Relaxed structures from a DFT study of SnCl4 adsorbed on fluorinated α-Al2O3(0001), with 15.3 bridging F per nm²

They can include metastable forms and reference structures, such as a clean host or a free molecule. Learned potentials proposed many of the starting structures, and made any amorphous part.

A slab (Al42Cl4F42O42Sn), relaxed in r2SCAN+rVV10 with the first 28 atoms held:
131
Lattice="12.5758 0 0 -6.2879 10.891 0 0 0 27" pbc="T T F"
F 10.91 0.639 5
F 1.387 1.123 5.001
F 3.873 1.349 5.001
F 6.419 2.195 5.001
F 9.472 2.679 5
F -0.618 2.905 5
F 1.928 3.751 5
F 4.981 4.235 5
F 7.466 4.461 5
F -2.563 5.307 5
F 0.489 5.791 5
F 2.975 6.017 5
F 5.521 6.863 5
F -4.002 7.347 5
F -1.516 7.573 5
F 1.03 8.419 5.001
F 4.082 8.903 5
F 6.568 9.129 5
F -3.462 9.975 5
F -0.409 10.459 5
F 2.077 10.684 5
Al 5.391 1.038 5.824
Al 0.899 2.593 5.824
Al 8.984 4.149 5.824
Al 4.492 5.705 5.824
Al 0.001 7.261 5.824
Al -4.49 8.817 5.824
Al 3.594 10.373 5.824
Al 2.696 0.519 6.153
Al 10.78 2.075 6.153
Al 6.289 3.631 6.153
Al 1.797 5.186 6.153
Al -2.694 6.742 6.152
Al 5.391 8.298 6.152
Al 0.899 9.854 6.153
O 4.281 0.076 7.066
O 6.779 0.556 7.066
O 9.605 0.924 7.066
O -0.212 1.632 7.066
O 2.287 2.112 7.066
O 5.114 2.48 7.066
O 7.873 3.188 7.066
O 10.371 3.667 7.066
O 0.622 4.036 7.066
O 3.382 4.743 7.066
O 5.88 5.224 7.066
O 8.706 5.591 7.066
O -1.11 6.3 7.066
O 1.389 6.78 7.066
O 4.215 7.147 7.065
O 6.975 7.856 7.065
O -3.102 8.335 7.066
O -0.276 8.703 7.066
O 2.483 9.412 7.066
O 4.982 9.892 7.066
O -4.767 10.259 7.066
Al 0.001 0 7.881
Al 8.085 1.556 7.883
Al 3.594 3.111 7.881
Al -0.898 4.668 7.881
Al 7.187 6.224 7.881
Al 2.696 7.78 7.881
Al -1.795 9.335 7.881
Al 5.392 1.037 8.426
Al 0.899 2.593 8.425
Al 8.983 4.149 8.426
Al 4.493 5.704 8.425
Al 0.001 7.261 8.425
Al -4.49 8.816 8.425
Al 3.594 10.373 8.426
O 8.362 0.112 9.243
O 11.189 0.483 9.243
O 1.113 0.96 9.241
O 3.871 1.668 9.24
O 6.697 2.038 9.243
O 9.197 2.517 9.243
O -0.62 3.225 9.244
O 2.206 3.593 9.241
O 4.705 4.073 9.243
O 7.463 4.78 9.242
O -2.286 5.149 9.241
O 0.214 5.629 9.242
O 2.973 6.336 9.241
O 5.8 6.706 9.24
O 8.299 7.184 9.241
O -1.519 7.892 9.241
O 1.308 8.261 9.243
O 3.808 8.741 9.24
O 6.566 9.448 9.241
O -3.183 9.816 9.241
O -0.683 10.296 9.243
Al 2.696 0.516 10.159
Al 10.781 2.075 10.165
Al 6.288 3.63 10.165
Al 1.798 5.186 10.156
Al -2.696 6.742 10.161
Al 5.392 8.299 10.16
Al 0.9 9.853 10.165
Al 0.001 0.001 10.477
Al 8.086 1.556 10.478
Al 3.594 3.11 10.477
Al -0.898 4.669 10.478
Al 7.186 6.223 10.477
Al 2.698 7.779 10.477
Al -1.795 9.334 10.477
F 7.057 0.4 11.312
F 9.601 1.243 11.312
F -0.483 1.469 11.312
F 2.563 1.952 11.302
F 5.107 2.798 11.313
F 7.599 3.024 11.312
F -1.925 3.514 11.313
F 0.619 4.357 11.311
F 3.104 4.578 11.311
F 6.157 5.069 11.312
F 8.701 5.91 11.31
F -1.386 6.139 11.306
F 1.671 6.621 11.311
F 4.216 7.466 11.304
F 6.702 7.692 11.31
F -2.825 8.18 11.31
F -0.281 9.02 11.312
F 2.211 9.246 11.313
F 5.261 9.736 11.31
F -4.772 10.576 11.31
F -2.281 10.803 11.31
Cl 1.826 2.982 14.222
Cl 3.742 6.213 14.216
Cl -0.015 6.257 14.212
Sn 1.85 5.153 14.968
Cl 1.853 5.158 17.264

A slab (Al42Cl4F42O42Sn), relaxed in r2SCAN+rVV10 with the first 28 atoms held:
131
Lattice="12.5758 0 0 -6.2879 10.891 0 0 0 27" pbc="T T F"
F 10.91 0.639 5
F 1.387 1.123 5.001
F 3.873 1.349 5.001
F 6.419 2.195 5.001
F 9.472 2.679 5
F -0.618 2.905 5
F 1.928 3.751 5
F 4.981 4.235 5
F 7.466 4.461 5
F -2.563 5.307 5
F 0.489 5.791 5
F 2.975 6.017 5
F 5.521 6.863 5
F -4.002 7.347 5
F -1.516 7.573 5
F 1.03 8.419 5.001
F 4.082 8.903 5
F 6.568 9.129 5
F -3.462 9.975 5
F -0.409 10.459 5
F 2.077 10.684 5
Al 5.391 1.038 5.824
Al 0.899 2.593 5.824
Al 8.984 4.149 5.824
Al 4.492 5.705 5.824
Al 0.001 7.261 5.824
Al -4.49 8.817 5.824
Al 3.594 10.373 5.824
Al 2.696 0.519 6.153
Al 10.78 2.075 6.152
Al 6.289 3.631 6.152
Al 1.797 5.186 6.152
Al -2.694 6.742 6.152
Al 5.391 8.298 6.152
Al 0.899 9.854 6.152
O 4.28 0.076 7.066
O 6.779 0.556 7.066
O 9.604 0.924 7.066
O -0.212 1.632 7.066
O 2.287 2.112 7.066
O 5.114 2.48 7.066
O 7.873 3.188 7.066
O 10.371 3.667 7.065
O 0.622 4.036 7.066
O 3.382 4.744 7.066
O 5.88 5.223 7.066
O 8.706 5.591 7.065
O -1.11 6.3 7.065
O 1.389 6.78 7.066
O 4.215 7.147 7.065
O 6.975 7.856 7.065
O -3.103 8.335 7.065
O -0.276 8.704 7.066
O 2.483 9.412 7.066
O 4.982 9.892 7.065
O -4.768 10.259 7.065
Al 0.001 0 7.88
Al 8.085 1.556 7.881
Al 3.594 3.111 7.881
Al -0.898 4.668 7.88
Al 7.187 6.224 7.88
Al 2.696 7.78 7.881
Al -1.796 9.335 7.88
Al 5.391 1.037 8.425
Al 0.898 2.593 8.425
Al 8.983 4.149 8.425
Al 4.493 5.705 8.425
Al 0.001 7.262 8.425
Al -4.491 8.817 8.424
Al 3.594 10.373 8.425
O 8.362 0.113 9.242
O 11.188 0.483 9.242
O 1.112 0.961 9.24
O 3.871 1.668 9.24
O 6.697 2.039 9.242
O 9.197 2.517 9.242
O -0.621 3.225 9.242
O 2.206 3.594 9.24
O 4.705 4.073 9.243
O 7.463 4.78 9.242
O -2.286 5.15 9.239
O 0.214 5.629 9.24
O 2.972 6.336 9.241
O 5.799 6.706 9.24
O 8.298 7.185 9.24
O -1.52 7.893 9.24
O 1.307 8.261 9.243
O 3.807 8.741 9.24
O 6.565 9.449 9.24
O -3.184 9.817 9.24
O -0.684 10.296 9.242
Al 2.696 0.517 10.158
Al 10.78 2.075 10.164
Al 6.288 3.631 10.164
Al 1.797 5.187 10.156
Al -2.696 6.743 10.158
Al 5.392 8.3 10.158
Al 0.899 9.854 10.164
Al 0 0.001 10.476
Al 8.085 1.556 10.477
Al 3.593 3.111 10.477
Al -0.898 4.669 10.477
Al 7.186 6.223 10.476
Al 2.697 7.78 10.477
Al -1.795 9.335 10.476
F 7.057 0.4 11.311
F 9.6 1.244 11.311
F -0.484 1.47 11.311
F 2.562 1.952 11.302
F 5.107 2.799 11.312
F 7.598 3.025 11.311
F -1.926 3.514 11.312
F 0.619 4.356 11.31
F 3.105 4.582 11.309
F 6.157 5.069 11.311
F 8.701 5.911 11.309
F -1.386 6.141 11.302
F 1.666 6.622 11.31
F 4.216 7.465 11.302
F 6.702 7.693 11.308
F -2.826 8.181 11.308
F -0.281 9.021 11.311
F 2.21 9.247 11.312
F 5.26 9.736 11.309
F -4.772 10.576 11.309
F -2.282 10.804 11.309
Cl 2.074 3.051 14.242
Cl -0.211 6.029 14.242
Cl 3.508 6.523 14.246
Sn 1.791 5.2 15
Cl 1.786 5.199 17.296

A slab (Al42Cl4F42O42Sn), relaxed in r2SCAN+rVV10 with the first 28 atoms held:
131
Lattice="12.5758 0 0 -6.2879 10.891 0 0 0 27" pbc="T T F"
F 10.91 0.639 5
F 1.387 1.123 5.001
F 3.873 1.349 5.001
F 6.419 2.195 5.001
F 9.472 2.679 5
F -0.618 2.905 5
F 1.928 3.751 5
F 4.981 4.235 5
F 7.466 4.461 5
F -2.563 5.307 5
F 0.489 5.791 5
F 2.975 6.017 5
F 5.521 6.863 5
F -4.002 7.347 5
F -1.516 7.573 5
F 1.03 8.419 5.001
F 4.082 8.903 5
F 6.568 9.129 5
F -3.462 9.975 5
F -0.409 10.459 5
F 2.077 10.684 5
Al 5.391 1.038 5.824
Al 0.899 2.593 5.824
Al 8.984 4.149 5.824
Al 4.492 5.705 5.824
Al 0.001 7.261 5.824
Al -4.49 8.817 5.824
Al 3.594 10.373 5.824
Al 2.696 0.519 6.153
Al 10.78 2.075 6.152
Al 6.289 3.631 6.153
Al 1.797 5.186 6.152
Al -2.694 6.742 6.152
Al 5.39 8.298 6.152
Al 0.899 9.854 6.153
O 4.28 0.076 7.066
O 6.779 0.556 7.066
O 9.605 0.924 7.066
O -0.212 1.632 7.066
O 2.287 2.112 7.066
O 5.114 2.48 7.066
O 7.873 3.188 7.066
O 10.371 3.668 7.066
O 0.622 4.036 7.066
O 3.382 4.744 7.066
O 5.88 5.224 7.066
O 8.706 5.591 7.065
O -1.11 6.3 7.065
O 1.389 6.78 7.066
O 4.215 7.147 7.065
O 6.975 7.856 7.065
O -3.103 8.335 7.065
O -0.276 8.703 7.066
O 2.483 9.412 7.066
O 4.982 9.892 7.066
O -4.767 10.259 7.066
Al 0.001 0 7.881
Al 8.085 1.556 7.882
Al 3.594 3.111 7.881
Al -0.898 4.668 7.88
Al 7.187 6.224 7.881
Al 2.696 7.78 7.88
Al -1.796 9.335 7.881
Al 5.391 1.037 8.426
Al 0.898 2.593 8.425
Al 8.983 4.149 8.426
Al 4.493 5.704 8.425
Al 0.001 7.262 8.425
Al -4.491 8.817 8.425
Al 3.594 10.373 8.426
O 8.362 0.113 9.243
O 11.188 0.483 9.243
O 1.112 0.961 9.241
O 3.871 1.668 9.24
O 6.697 2.038 9.243
O 9.197 2.517 9.243
O -0.621 3.225 9.243
O 2.205 3.594 9.24
O 4.705 4.073 9.243
O 7.463 4.78 9.242
O -2.286 5.15 9.24
O 0.214 5.629 9.24
O 2.973 6.336 9.24
O 5.8 6.706 9.241
O 8.298 7.185 9.241
O -1.52 7.892 9.241
O 1.308 8.261 9.243
O 3.808 8.741 9.241
O 6.565 9.448 9.241
O -3.184 9.817 9.241
O -0.683 10.296 9.243
Al 2.696 0.517 10.161
Al 10.78 2.075 10.165
Al 6.288 3.63 10.165
Al 1.797 5.186 10.155
Al -2.696 6.743 10.161
Al 5.392 8.299 10.161
Al 0.9 9.853 10.165
Al 0.001 0.001 10.477
Al 8.085 1.556 10.477
Al 3.593 3.11 10.476
Al -0.899 4.669 10.476
Al 7.186 6.223 10.476
Al 2.698 7.78 10.476
Al -1.795 9.335 10.477
F 7.057 0.4 11.312
F 9.6 1.244 11.312
F -0.483 1.469 11.312
F 2.563 1.953 11.305
F 5.107 2.799 11.312
F 7.599 3.024 11.312
F -1.925 3.514 11.312
F 0.618 4.36 11.309
F 3.103 4.577 11.309
F 6.157 5.069 11.312
F 8.701 5.91 11.31
F -1.385 6.14 11.305
F 1.672 6.621 11.309
F 4.215 7.466 11.305
F 6.702 7.692 11.31
F -2.825 8.181 11.31
F -0.281 9.02 11.312
F 2.21 9.246 11.312
F 5.26 9.736 11.31
F -4.772 10.577 11.31
F -2.282 10.803 11.31
Cl 1.556 3.011 14.207
Cl 3.785 6.036 14.21
Cl 0.05 6.454 14.212
Sn 1.797 5.166 14.961
Cl 1.798 5.16 17.257

A slab (Al42Cl4F42O42Sn), relaxed in r2SCAN+rVV10 with the first 28 atoms held:
131
Lattice="12.5758 0 0 -6.2879 10.891 0 0 0 27" pbc="T T F"
F 10.91 0.639 5
F 1.387 1.123 5.001
F 3.873 1.349 5.001
F 6.419 2.195 5.001
F 9.472 2.679 5
F -0.618 2.905 5
F 1.928 3.751 5
F 4.981 4.235 5
F 7.466 4.461 5
F -2.563 5.307 5
F 0.489 5.791 5
F 2.975 6.017 5
F 5.521 6.863 5
F -4.002 7.347 5
F -1.516 7.573 5
F 1.03 8.419 5.001
F 4.082 8.903 5
F 6.568 9.129 5
F -3.462 9.975 5
F -0.409 10.459 5
F 2.077 10.684 5
Al 5.391 1.038 5.824
Al 0.899 2.593 5.824
Al 8.984 4.149 5.824
Al 4.492 5.705 5.824
Al 0.001 7.261 5.824
Al -4.49 8.817 5.824
Al 3.594 10.373 5.824
Al 2.696 0.519 6.153
Al 10.78 2.074 6.153
Al 6.289 3.631 6.153
Al 1.797 5.186 6.152
Al -2.694 6.742 6.152
Al 5.39 8.298 6.152
Al 0.899 9.854 6.153
O 4.28 0.076 7.066
O 6.778 0.556 7.066
O 9.604 0.924 7.066
O -0.212 1.632 7.066
O 2.287 2.112 7.066
O 5.113 2.48 7.066
O 7.873 3.188 7.066
O 10.371 3.667 7.065
O 0.622 4.036 7.065
O 3.381 4.744 7.066
O 5.88 5.223 7.066
O 8.706 5.591 7.065
O -1.11 6.299 7.065
O 1.389 6.779 7.066
O 4.215 7.147 7.065
O 6.974 7.856 7.065
O -3.103 8.335 7.065
O -0.276 8.704 7.065
O 2.483 9.411 7.066
O 4.981 9.891 7.065
O -4.768 10.259 7.066
Al 0.001 0 7.881
Al 8.085 1.556 7.881
Al 3.594 3.112 7.881
Al -0.897 4.667 7.881
Al 7.186 6.224 7.881
Al 2.696 7.779 7.881
Al -1.796 9.336 7.881
Al 5.39 1.037 8.426
Al 0.899 2.593 8.425
Al 8.982 4.148 8.424
Al 4.492 5.705 8.425
Al 0.002 7.261 8.425
Al -4.491 8.817 8.424
Al 3.593 10.373 8.425
O 8.361 0.113 9.242
O 11.188 0.482 9.24
O 1.112 0.961 9.242
O 3.87 1.668 9.242
O 6.697 2.038 9.242
O 9.196 2.516 9.24
O -0.621 3.225 9.24
O 2.205 3.594 9.242
O 4.705 4.073 9.242
O 7.464 4.78 9.243
O -2.285 5.15 9.239
O 0.214 5.629 9.242
O 2.972 6.336 9.242
O 5.798 6.705 9.24
O 8.298 7.183 9.238
O -1.519 7.893 9.239
O 1.307 8.262 9.242
O 3.807 8.74 9.241
O 6.565 9.449 9.24
O -3.184 9.818 9.241
O -0.685 10.296 9.242
Al 2.695 0.518 10.163
Al 10.78 2.074 10.16
Al 6.289 3.631 10.164
Al 1.797 5.186 10.163
Al -2.694 6.742 10.151
Al 5.39 8.299 10.16
Al 0.898 9.853 10.163
Al 0 0 10.476
Al 8.085 1.556 10.477
Al 3.594 3.112 10.476
Al -0.898 4.669 10.477
Al 7.187 6.224 10.478
Al 2.696 7.779 10.477
Al -1.797 9.334 10.477
F 7.056 0.4 11.311
F 9.6 1.243 11.31
F -0.486 1.469 11.31
F 2.565 1.956 11.311
F 5.108 2.799 11.312
F 7.6 3.025 11.312
F -1.93 3.511 11.303
F 0.615 4.356 11.312
F 3.107 4.58 11.311
F 6.158 5.07 11.311
F 8.707 5.908 11.308
F -1.385 6.143 11.306
F 1.667 6.624 11.311
F 4.211 7.467 11.31
F 6.703 7.699 11.302
F -2.837 8.178 11.299
F -0.283 9.02 11.31
F 2.209 9.247 11.311
F 5.259 9.737 11.309
F -4.773 10.577 11.311
F -2.283 10.802 11.312
Cl -2.084 4.621 14.283
Cl 7.361 6.686 14.294
Cl -1.852 8.384 14.395
Sn -3.057 6.547 15.065
Cl -3.109 6.483 17.359
